Relaxed surfaces of Ta2N3Cl (Fmmm)

Miller indices refer to the conventional cell with roughly a = 12.8 Å, b = 3.9 Å, c = 15.1 Å. A slab's termination, or an adsorbate's site, needn't be the most stable one. Unless it was free, the lattice is the bulk crystal's, which may come from another functional.

A (001) slab (4 Cl, 12 N and 8 Ta atoms), relaxed in r2SCAN:
24
Lattice="4.0424 0 0 2.0212 6.5359 0 0 0 29.4052" pbc="T T F"
Cl 2.021 3.974 7.626
N 4.042 0.225 9.588
Ta 2.021 4.928 9.795
Ta 4.042 2.112 10.063
N 4.042 4.347 10.061
N 2.021 2.175 10.28
N 2.021 4.519 11.88
N 4.042 2.343 12.053
Ta 4.042 4.718 12.108
N 2.021 0.058 12.251
Ta 2.021 1.883 12.251
Cl 4.042 4.559 14.634
Cl 2.021 1.977 14.771
Ta 4.042 4.653 17.154
N 4.042 6.478 17.154
Ta 2.021 1.818 17.297
N 2.021 4.193 17.353
N 4.042 2.017 17.525
N 4.042 4.361 19.125
N 2.021 2.189 19.344
Ta 2.021 4.424 19.342
Ta 4.042 1.608 19.61
N 2.021 6.311 19.817
Cl 4.042 2.562 21.78

A (001) slab (4 Cl, 12 N and 8 Ta atoms), relaxed in r2SCAN with the first 7 atoms held:
24
Lattice="4.0424 0 0 2.0212 6.5359 0 0 0 26.9613" pbc="T T F"
Cl 2.021 1.978 12.259
Cl 4.042 4.558 12.259
N 2.021 0 14.703
Ta 2.021 1.86 14.775
Ta 4.042 4.676 14.775
N 4.042 2.214 14.959
N 2.021 4.322 14.959
N 0 0 7.268
Ta 4.042 1.865 7.695
N 2.021 2.29 7.702
N 4.042 4.246 7.702
Ta 2.021 4.671 7.695
N 4.042 2.196 9.647
N 2.021 4.34 9.647
N 2.021 0 9.753
Ta 2.021 1.856 9.838
Ta 4.042 4.68 9.838
N 2.021 2.193 16.778
N 4.042 4.343 16.778
N 0 0 17.009
Ta 4.042 1.849 17.141
Ta 2.021 4.687 17.141
Cl 4.042 1.937 19.428
Cl 2.021 4.599 19.428
